Relaxed crystal structures

SmPO4 (P6422), relaxed in r2SCAN+rVV10:
{"group": "P6_422", "cell": {"a": 7.011, "c": 6.285}, "sites": [["Sm", "3c", 0.5, 0, 0], ["P", "3d", 0.5, 0, 0.5], ["O", "12k", 0.1382, 0.4448, 0.6829]]}

SrSn(PO4)2 (C2/m), relaxed in r2SCAN+rVV10:
{"group": "C2/m", "cell": {"a": 7.983, "b": 5.255, "c": 7.491, "beta": 94.02}, "sites": [["Sr", "2a", 0, 0, 0], ["Sn", "2c", 0, 0, 0.5], ["P", "4i", 0.3722, 0, 0.719], ["O", "4i", 0.2488, 0, 0.5531], ["O", "4i", 0.3022, 0, 0.9003], ["O", "8j", 0.0156, 0.259, 0.2961]]}

SrZr(PO4)2 (P-1), relaxed in r2SCAN+rVV10:
{"group": "P-1", "cell": {"a": 5.13, "b": 7.712, "c": 7.819, "alpha": 93.01, "beta": 95.71, "gamma": 90.26}, "sites": [["Sr", "2i", 0.1973, 0.0241, 0.2707], ["Zr", "2i", 0.1592, 0.5263, 0.2231], ["P", "2i", 0.2863, 0.2478, 0.8678], ["P", "2i", 0.3007, 0.7108, 0.6279], ["O", "2i", 0.0636, 0.6895, 0.734], ["O", "2i", 0.0917, 0.2572, 0.7026], ["O", "2i", 0.193, 0.4175, 0.9641], ["O", "2i", 0.2376, 0.0848, 0.9562], ["O", "2i", 0.2684, 0.5767, 0.4766], ["O", "2i", 0.3113, 0.8977, 0.5772], ["O", "2i", 0.4265, 0.7282, 0.1702], ["O", "2i", 0.4496, 0.3312, 0.2564]]}

CaGe(PO4)2 (C2/c), relaxed in r2SCAN+rVV10:
{"group": "C2/c", "cell": {"a": 15.543, "b": 5.079, "c": 7.727, "beta": 116.66}, "sites": [["Ca", "4e", 0, 0.6732, 0.25], ["Ge", "4c", 0.25, 0.25, 0], ["P", "8f", 0.1417, 0.2366, 0.2573], ["O", "8f", 0.0433, 0.2767, 0.0925], ["O", "8f", 0.1425, 0.0293, 0.8599], ["O", "8f", 0.1603, 0.4666, 0.4042], ["O", "8f", 0.2268, 0.229, 0.2096]]}
